Relaxed crystal structures

Ba24NiZr5O36 (P-3), relaxed in r2SCAN:
{"group": "P-3", "cell": {"a": 10.362, "c": 12.887}, "sites": [["Ba", "2c", 0, 0, 0.243], ["Ba", "2d", "1/3", "2/3", 0.0818], ["Ba", "2d", "1/3", "2/3", 0.5817], ["Ba", "6g", 0.002, 0.3638, 0.7485], ["Ba", "6g", 0.0281, 0.332, 0.4157], ["Ba", "6g", 0.0277, 0.703, 0.9194], ["Ni", "1a", 0, 0, 0], ["Zr", "1b", 0, 0, 0.5], ["Zr", "2d", "1/3", "2/3", 0.3315], ["Zr", "2d", "1/3", "2/3", 0.8328], ["O", "6g", 0.0156, 0.8524, 0.0878], ["O", "6g", 0.0229, 0.1776, 0.5972], ["O", "6g", 0.1543, 0.6402, 0.4275], ["O", "6g", 0.1566, 0.5089, 0.9281], ["O", "6g", 0.1775, 0.6872, 0.7348], ["O", "6g", 0.1827, 0.4855, 0.2349]]}

Ba24FeZr5O36 (P1), relaxed in r2SCAN:
{"group": "P1", "cell": {"a": 12.905, "b": 10.404, "c": 10.379, "alpha": 120.13, "beta": 89.72, "gamma": 89.6}, "sites": [["Ba", "1a", 0.9167, 0.3333, 0.6667], ["Ba", "1a", 0.4167, 0.3362, 0.6739], ["Ba", "1a", 0.2528, 0.0051, 0.3721], ["Ba", "1a", 0.079, 0.6695, 0.978], ["Ba", "1a", 0.2514, 0.6401, 0.6449], ["Ba", "1a", 0.0851, 0.0367, 0.7129], ["Ba", "1a", 0.2527, 0.3689, 0.0062], ["Ba", "1a", 0.083, 0.3004, 0.3267], ["Ba", "1a", 0.2403, 0.0086, 0.0087], ["Ba", "1a", 0.7507, 0.0001, 0.0051], ["Ba", "1a", 0.5831, 0.6696, 0.7022], ["Ba", "1a", 0.415, 0.3369, 0.3116], ["Ba", "1a", 0.5846, 0.3069, 0.9793], ["Ba", "1a", 0.4147, 0.6997, 0.035], ["Ba", "1a", 0.5823, 0.0307, 0.3378], ["Ba", "1a", 0.4162, 0.9762, 0.6756], ["Ba", "1a", 0.5829, 0.6715, 0.3402], ["Ba", "1a", 0.0835, 0.6697, 0.3449], ["Ba", "1a", 0.9272, 0.3265, 0.0343], ["Ba", "1a", 0.7464, -0.0014, 0.6403], ["Ba", "1a", 0.9154, 0.9698, 0.3068], ["Ba", "1a", 0.7461, 0.3649, 0.3678], ["Ba", "1a", 0.9165, 0.6985, 0.6772], ["Ba", "1a", 0.75, 0.6374, 0.0062], ["Fe", "1a", -0.0083, 0.9858, 0.0046], ["Zr", "1a", 0.1658, 0.3371, 0.67], ["Zr", "1a", 0.3332, 0.6727, 0.3437], ["Zr", "1a", 0.4969, 0.0029, 0.0065], ["Zr", "1a", 0.6669, 0.3338, 0.6718], ["Zr", "1a", 0.8337, 0.6645, 0.3386], ["O", "1a", 0.0725, 0.1574, 0.5132], ["O", "1a", 0.2614, 0.5149, 0.8254], ["O", "1a", 0.0701, 0.494, 0.6495], ["O", "1a", 0.2637, 0.1825, 0.6925], ["O", "1a", 0.0674, 0.3583, 0.8439], ["O", "1a", 0.2649, 0.3141, 0.494], ["O", "1a", 0.0803, 0.9795, 0.1451], ["O", "1a", 0.2353, 0.7014, 0.193], ["O", "1a", 0.1157, 0.2109, 0.0376], ["O", "1a", 0.2397, 0.5002, 0.3254], ["O", "1a", 0.0836, 0.8581, 0.8487], ["O", "1a", 0.2351, 0.8276, 0.5265], ["O", "1a", 0.4017, 0.8279, 0.8535], ["O", "1a", 0.5959, 0.1787, 0.1609], ["O", "1a", 0.4039, 0.1587, 0.984], ["O", "1a", 0.5951, 0.8474, 0.0294], ["O", "1a", 0.4003, 0.0276, 0.1841], ["O", "1a", 0.5972, 0.9779, 0.8284], ["O", "1a", 0.4305, 0.65, 0.4969], ["O", "1a", 0.57, 0.3595, 0.5193], ["O", "1a", 0.4282, 0.852, 0.3674], ["O", "1a", 0.5716, 0.1558, 0.6465], ["O", "1a", 0.4306, 0.5205, 0.166], ["O", "1a", 0.5706, 0.4866, 0.8509], ["O", "1a", 0.737, 0.4905, 0.1849], ["O", "1a", 0.9271, 0.8435, 0.4988], ["O", "1a", 0.7371, 0.8225, 0.3189], ["O", "1a", 0.929, 0.5072, 0.3589], ["O", "1a", 0.7351, 0.688, 0.5164], ["O", "1a", 0.9316, 0.6452, 0.1652], ["O", "1a", 0.7649, 0.3024, 0.8192], ["O", "1a", 0.9164, 0.017, 0.8669], ["O", "1a", 0.7619, 0.5107, 0.6956], ["O", "1a", 0.897, 0.8169, 0.9842], ["O", "1a", 0.7633, 0.1802, 0.4873], ["O", "1a", 0.9131, 0.1391, 0.163]]}

Ba24MnZr5O36 (P-3), relaxed in r2SCAN:
{"group": "P-3", "cell": {"a": 10.366, "c": 12.892}, "sites": [["Ba", "2c", 0, 0, 0.2444], ["Ba", "2d", "1/3", "2/3", 0.0821], ["Ba", "2d", "1/3", "2/3", 0.5821], ["Ba", "6g", 0.0016, 0.3632, 0.7491], ["Ba", "6g", 0.0281, 0.3323, 0.4158], ["Ba", "6g", 0.0278, 0.702, 0.9191], ["Mn", "1a", 0, 0, 0], ["Zr", "1b", 0, 0, 0.5], ["Zr", "2d", "1/3", "2/3", 0.3318], ["Zr", "2d", "1/3", "2/3", 0.833], ["O", "6g", 0.0166, 0.8531, 0.0885], ["O", "6g", 0.023, 0.1775, 0.5971], ["O", "6g", 0.1546, 0.6408, 0.4279], ["O", "6g", 0.1565, 0.5094, 0.9285], ["O", "6g", 0.1779, 0.6878, 0.7353], ["O", "6g", 0.1821, 0.4861, 0.2352]]}

Ba24CrZr5O36 (P-1), relaxed in r2SCAN:
{"group": "P-1", "cell": {"a": 10.365, "b": 10.366, "c": 12.892, "alpha": 89.88, "beta": 89.91, "gamma": 60.07}, "sites": [["Ba", "2i", 0.0009, 0.9992, 0.7553], ["Ba", "2i", 0.0021, 0.3624, 0.2518], ["Ba", "2i", 0.028, 0.3041, 0.5838], ["Ba", "2i", 0.0296, 0.6733, 0.0822], ["Ba", "2i", 0.299, 0.026, 0.0819], ["Ba", "2i", 0.3044, 0.6676, 0.5844], ["Ba", "2i", 0.327, 0.7009, 0.9207], ["Ba", "2i", 0.3315, 0.3322, 0.9176], ["Ba", "2i", 0.3325, 0.972, 0.4159], ["Ba", "2i", 0.3338, 0.3343, 0.4176], ["Ba", "2i", 0.3606, 0.6387, 0.2489], ["Ba", "2i", 0.3635, 0.9986, 0.7484], ["Cr", "1a", 0, 0, 0], ["Zr", "1b", 0, 0, 0.5], ["Zr", "2i", 0.3331, 0.3334, 0.6679], ["Zr", "2i", 0.3343, 0.3321, 0.1668], ["O", "2i", 0.0178, 0.8381, 0.9136], ["O", "2i", 0.0227, 0.1549, 0.4028], ["O", "2i", 0.1453, 0.0166, 0.9127], ["O", "2i", 0.1539, 0.8232, 0.4024], ["O", "2i", 0.1545, 0.4866, 0.5716], ["O", "2i", 0.1562, 0.3519, 0.0721], ["O", "2i", 0.1705, 0.8478, 0.0941], ["O", "2i", 0.1779, 0.9767, 0.5965], ["O", "2i", 0.1786, 0.5093, 0.264], ["O", "2i", 0.1805, 0.3039, 0.764], ["O", "2i", 0.3029, 0.5135, 0.7651], ["O", "2i", 0.3126, 0.1774, 0.2652], ["O", "2i", 0.3539, 0.4884, 0.0701], ["O", "2i", 0.3585, 0.1553, 0.5713], ["O", "2i", 0.4861, 0.3592, 0.5723], ["O", "2i", 0.4884, 0.8189, 0.2354], ["O", "2i", 0.4891, 0.6891, 0.7363], ["O", "2i", 0.4908, 0.1554, 0.0712]]}

Ba24Zr5ReO36 (P-3), relaxed in r2SCAN:
{"group": "P-3", "cell": {"a": 10.388, "c": 12.903}, "sites": [["Ba", "2c", 0, 0, 0.2528], ["Ba", "2d", "1/3", "2/3", 0.0826], ["Ba", "2d", "1/3", "2/3", 0.5826], ["Ba", "6g", 0.0006, 0.3617, 0.2499], ["Ba", "6g", 0.0278, 0.3328, 0.9162], ["Ba", "6g", 0.0281, 0.6983, 0.4178], ["Zr", "1a", 0, 0, 0], ["Zr", "2d", "1/3", "2/3", 0.333], ["Zr", "2d", "1/3", "2/3", 0.8325], ["Re", "1b", 0, 0, 0.5], ["O", "6g", 0.0191, 0.8475, 0.5929], ["O", "6g", 0.0231, 0.1773, 0.0968], ["O", "6g", 0.1554, 0.642, 0.9287], ["O", "6g", 0.156, 0.5117, 0.4291], ["O", "6g", 0.1788, 0.6892, 0.236], ["O", "6g", 0.1807, 0.4877, 0.7358]]}

Ba24Zr5RuO36 (P-3), relaxed in r2SCAN:
{"group": "P-3", "cell": {"a": 10.394, "c": 12.859}, "sites": [["Ba", "2c", 0, 0, 0.2575], ["Ba", "2d", "1/3", "2/3", 0.0823], ["Ba", "2d", "1/3", "2/3", 0.5825], ["Ba", "6g", 0.0008, 0.362, 0.2491], ["Ba", "6g", 0.0276, 0.332, 0.9159], ["Ba", "6g", 0.0278, 0.698, 0.4182], ["Zr", "1a", 0, 0, 0], ["Zr", "2d", "1/3", "2/3", 0.3329], ["Zr", "2d", "1/3", "2/3", 0.8324], ["Ru", "1b", 0, 0, 0.5], ["O", "6g", 0.0201, 0.8468, 0.5904], ["O", "6g", 0.0227, 0.1769, 0.0976], ["O", "6g", 0.1551, 0.6416, 0.9285], ["O", "6g", 0.156, 0.5116, 0.4289], ["O", "6g", 0.1787, 0.6891, 0.2357], ["O", "6g", 0.1811, 0.4872, 0.7356]]}

Ba24Zr5VO36 (P-1), relaxed in r2SCAN:
{"group": "P-1", "cell": {"a": 10.369, "b": 10.379, "c": 12.888, "alpha": 89.87, "beta": 89.98, "gamma": 60.05}, "sites": [["Ba", "2i", 0.0003, 0.6389, 0.7496], ["Ba", "2i", 0.0013, 0.9998, 0.7448], ["Ba", "2i", 0.0255, 0.301, 0.58], ["Ba", "2i", 0.0279, 0.6673, 0.0844], ["Ba", "2i", 0.299, 0.6711, 0.5803], ["Ba", "2i", 0.3043, 0.0279, 0.0836], ["Ba", "2i", 0.3269, 0.972, 0.4161], ["Ba", "2i", 0.3322, 0.6958, 0.916], ["Ba", "2i", 0.3328, 0.3352, 0.9175], ["Ba", "2i", 0.3355, 0.3296, 0.4175], ["Ba", "2i", 0.3619, 0.6391, 0.2505], ["Ba", "2i", 0.3631, 0.0021, 0.7531], ["Zr", "1a", 0, 0, 0], ["Zr", "2i", 0.3321, 0.3332, 0.6667], ["Zr", "2i", 0.3337, 0.3331, 0.1677], ["V", "1b", 0, 0, 0.5], ["O", "2i", 0.0184, 0.1515, 0.407], ["O", "2i", 0.0232, 0.8227, 0.9032], ["O", "2i", 0.1502, 0.8301, 0.4076], ["O", "2i", 0.155, 0.0229, 0.9033], ["O", "2i", 0.1555, 0.3586, 0.0716], ["O", "2i", 0.1566, 0.4883, 0.5698], ["O", "2i", 0.1599, 0.982, 0.5832], ["O", "2i", 0.1767, 0.846, 0.0979], ["O", "2i", 0.1775, 0.3115, 0.7645], ["O", "2i", 0.183, 0.5106, 0.2651], ["O", "2i", 0.3075, 0.1791, 0.2635], ["O", "2i", 0.3106, 0.5104, 0.763], ["O", "2i", 0.3529, 0.1548, 0.5723], ["O", "2i", 0.3592, 0.4866, 0.0722], ["O", "2i", 0.4844, 0.6979, 0.7355], ["O", "2i", 0.4867, 0.1553, 0.0708], ["O", "2i", 0.4892, 0.3532, 0.5708], ["O", "2i", 0.4909, 0.8216, 0.2352]]}
